Relaxed structures from a DFT study of Ar on Ru's site at the basal ⟨a⟩ edge dislocation in Ru (P63/mmc)

They can include metastable forms and reference structures, such as a clean host or a free molecule. Learned potentials proposed many of the starting structures, and made any amorphous part.

The defect in the perfect supercell (ArRu255), relaxed in PBEsol with the first 18 atoms held:
256
Lattice="21.528 0 0 10.764 16.9908 0 0 0 9.3219" pbc="T T T"
Ru 9.419 6.372 0.775
Ru 12.11 6.372 0.775
Ru 20.183 10.619 0.775
Ru 22.874 10.619 0.775
Ru 10.764 0 1.555
Ru 10.764 4.248 1.555
Ru 21.528 12.743 1.555
Ru 10.764 2.124 3.106
Ru 21.528 14.867 3.106
Ru 9.419 6.372 5.436
Ru 12.11 6.372 5.436
Ru 20.183 10.619 5.436
Ru 22.874 10.619 5.436
Ru 10.764 0 6.216
Ru 10.764 4.248 6.216
Ru 21.528 12.743 6.216
Ru 10.764 2.124 7.767
Ru 21.528 14.867 7.767
Ru 4.048 2.137 0.771
Ru 6.734 2.123 0.776
Ru 9.419 2.124 0.774
Ru 12.108 2.123 0.774
Ru 14.793 2.124 0.776
Ru 17.48 2.138 0.773
Ru 20.151 2.193 0.758
Ru 22.907 2.192 0.758
Ru 4.041 6.377 0.775
Ru 6.729 6.372 0.774
Ru 14.8 6.371 0.775
Ru 17.488 6.376 0.774
Ru 20.181 6.377 0.775
Ru 22.876 6.377 0.775
Ru 6.724 10.614 0.774
Ru 9.417 10.613 0.775
Ru 12.112 10.613 0.775
Ru 14.805 10.614 0.774
Ru 17.492 10.618 0.775
Ru 25.564 10.619 0.775
Ru 9.387 14.797 0.757
Ru 12.14 14.801 0.759
Ru 14.812 14.853 0.772
Ru 17.499 14.867 0.776
Ru 20.182 14.868 0.775
Ru 22.872 14.867 0.774
Ru 25.557 14.867 0.777
Ru 28.243 14.852 0.773
Ru 5.373 0.001 1.548
Ru 16.155 -0.002 1.55
Ru 2.776 -0.001 1.555
Ru 8.082 0.001 1.555
Ru 13.447 -0.001 1.554
Ar 21.505 0.007 1.571
Ru 8.077 4.247 1.554
Ru 13.453 4.247 1.554
Ru 21.529 4.244 1.554
Ru 2.702 4.262 1.558
Ru 5.387 4.251 1.556
Ru 16.141 4.251 1.555
Ru 18.828 4.262 1.558
Ru 5.382 8.495 1.556
Ru 8.073 8.49 1.555
Ru 10.764 8.502 1.555
Ru 13.457 8.489 1.554
Ru 16.147 8.494 1.556
Ru 18.837 8.502 1.554
Ru 21.528 8.488 1.556
Ru 24.22 8.501 1.556
Ru 8.064 12.727 1.558
Ru 10.765 12.746 1.554
Ru 13.465 12.728 1.556
Ru 16.151 12.739 1.555
Ru 18.84 12.743 1.554
Ru 24.216 12.743 1.555
Ru 26.905 12.738 1.557
Ru 29.512 16.989 1.554
Ru 2.68 2.117 3.098
Ru 5.385 2.129 3.106
Ru 8.073 2.125 3.103
Ru 13.454 2.124 3.104
Ru 16.143 2.128 3.106
Ru 18.848 2.117 3.1
Ru 21.531 2.19 3.142
Ru 5.383 6.372 3.105
Ru 8.073 6.372 3.105
Ru 10.765 6.367 3.104
Ru 13.455 6.372 3.105
Ru 16.145 6.371 3.105
Ru 18.836 6.369 3.105
Ru 21.529 6.377 3.108
Ru 24.219 6.369 3.105
Ru 8.071 10.62 3.105
Ru 10.764 10.613 3.107
Ru 13.456 10.62 3.105
Ru 16.147 10.619 3.105
Ru 18.837 10.618 3.106
Ru 21.528 10.623 3.105
Ru 24.218 10.618 3.105
Ru 26.909 10.618 3.107
Ru 10.766 14.8 3.143
Ru 13.444 14.873 3.098
Ru 16.149 14.862 3.105
Ru 18.838 14.867 3.103
Ru 24.218 14.865 3.104
Ru 26.907 14.861 3.107
Ru 29.612 14.872 3.1
Ru 4.048 0 3.885
Ru 6.733 -0.001 3.883
Ru 9.418 0 3.885
Ru 12.111 -0.001 3.885
Ru 14.795 0 3.883
Ru 17.481 -0.001 3.887
Ru 4.039 4.248 3.885
Ru 6.731 4.248 3.884
Ru 9.419 4.247 3.885
Ru 12.109 4.247 3.886
Ru 14.798 4.247 3.885
Ru 17.49 4.249 3.884
Ru 20.176 4.261 3.889
Ru 22.881 4.263 3.891
Ru 6.729 8.493 3.885
Ru 9.419 8.489 3.885
Ru 12.11 8.488 3.885
Ru 14.801 8.493 3.885
Ru 17.493 8.496 3.885
Ru 20.184 8.501 3.886
Ru 22.874 8.501 3.885
Ru 25.565 8.496 3.885
Ru 9.411 12.727 3.889
Ru 12.117 12.728 3.889
Ru 14.803 12.741 3.885
Ru 17.495 12.743 3.884
Ru 20.184 12.744 3.886
Ru 22.874 12.744 3.886
Ru 25.562 12.742 3.886
Ru 28.254 12.741 3.885
Ru 1.398 0 3.958
Ru 30.897 16.989 3.961
Ru 4.041 2.128 5.433
Ru 6.73 2.124 5.433
Ru 9.418 2.123 5.436
Ru 12.109 2.123 5.436
Ru 14.797 2.123 5.435
Ru 17.487 2.128 5.433
Ru 20.179 2.142 5.445
Ru 22.878 2.142 5.443
Ru 4.039 6.375 5.434
Ru 6.729 6.37 5.435
Ru 14.8 6.369 5.435
Ru 17.489 6.374 5.435
Ru 20.182 6.377 5.438
Ru 22.875 6.378 5.438
Ru 6.725 10.616 5.434
Ru 9.418 10.612 5.437
Ru 12.111 10.612 5.438
Ru 14.803 10.616 5.434
Ru 17.493 10.621 5.434
Ru 25.564 10.62 5.435
Ru 9.414 14.847 5.445
Ru 12.114 14.848 5.443
Ru 14.805 14.863 5.433
Ru 17.495 14.867 5.434
Ru 20.182 14.868 5.436
Ru 22.873 14.868 5.436
Ru 25.561 14.867 5.434
Ru 28.25 14.862 5.433
Ru 0 -0.001 6.212
Ru 2.678 -0.001 6.224
Ru 5.392 -0.001 6.216
Ru 8.074 0 6.215
Ru 13.454 -0.001 6.215
Ru 16.137 -0.001 6.216
Ru 18.85 -0.001 6.223
Ru 5.386 4.25 6.215
Ru 8.075 4.248 6.216
Ru 13.453 4.247 6.215
Ru 16.143 4.248 6.216
Ru 2.697 4.256 6.214
Ru 18.831 4.255 6.214
Ru 21.529 4.255 6.219
Ru 5.383 8.495 6.215
Ru 8.073 8.494 6.216
Ru 10.765 8.491 6.217
Ru 13.456 8.494 6.216
Ru 16.147 8.495 6.214
Ru 18.837 8.496 6.216
Ru 21.529 8.5 6.218
Ru 24.22 8.496 6.216
Ru 8.068 12.734 6.215
Ru 10.764 12.736 6.22
Ru 13.461 12.734 6.215
Ru 16.15 12.74 6.215
Ru 18.839 12.743 6.216
Ru 24.218 12.742 6.216
Ru 26.907 12.74 6.216
Ru 2.701 2.138 7.762
Ru 5.388 2.126 7.762
Ru 8.075 2.124 7.764
Ru 13.452 2.123 7.765
Ru 16.14 2.126 7.763
Ru 18.828 2.137 7.764
Ru 21.53 2.118 7.787
Ru 5.384 6.374 7.765
Ru 8.074 6.37 7.765
Ru 10.764 6.372 7.766
Ru 13.454 6.369 7.766
Ru 16.144 6.375 7.765
Ru 18.834 6.379 7.765
Ru 21.529 6.372 7.767
Ru 24.222 6.378 7.766
Ru 8.07 10.611 7.765
Ru 10.763 10.618 7.768
Ru 13.457 10.612 7.765
Ru 16.148 10.615 7.765
Ru 18.838 10.621 7.766
Ru 21.528 10.619 7.766
Ru 24.218 10.621 7.766
Ru 26.908 10.616 7.765
Ru 10.765 14.871 7.789
Ru 13.465 14.852 7.764
Ru 16.152 14.864 7.762
Ru 18.839 14.866 7.764
Ru 24.216 14.866 7.766
Ru 26.904 14.864 7.763
Ru 29.591 14.851 7.765
Ru 1.391 -0.001 8.483
Ru 4.044 -0.001 8.546
Ru 6.733 0 8.544
Ru 9.417 0 8.545
Ru 12.11 -0.001 8.546
Ru 14.796 -0.001 8.545
Ru 17.484 -0.002 8.547
Ru 20.139 -0.001 8.478
Ru 6.73 4.249 8.546
Ru 9.42 4.248 8.546
Ru 12.109 4.247 8.546
Ru 14.799 4.249 8.546
Ru 4.043 4.254 8.544
Ru 17.485 4.253 8.544
Ru 20.181 4.264 8.539
Ru 22.876 4.264 8.539
Ru 6.728 8.493 8.546
Ru 9.419 8.487 8.547
Ru 12.11 8.488 8.547
Ru 14.802 8.492 8.546
Ru 17.492 8.497 8.546
Ru 20.183 8.502 8.547
Ru 22.875 8.502 8.547
Ru 25.565 8.498 8.546
Ru 9.416 12.725 8.539
Ru 12.113 12.726 8.54
Ru 14.807 12.737 8.545
Ru 17.494 12.741 8.546
Ru 20.184 12.743 8.546
Ru 22.873 12.743 8.546
Ru 25.563 12.741 8.547
Ru 28.25 12.736 8.544
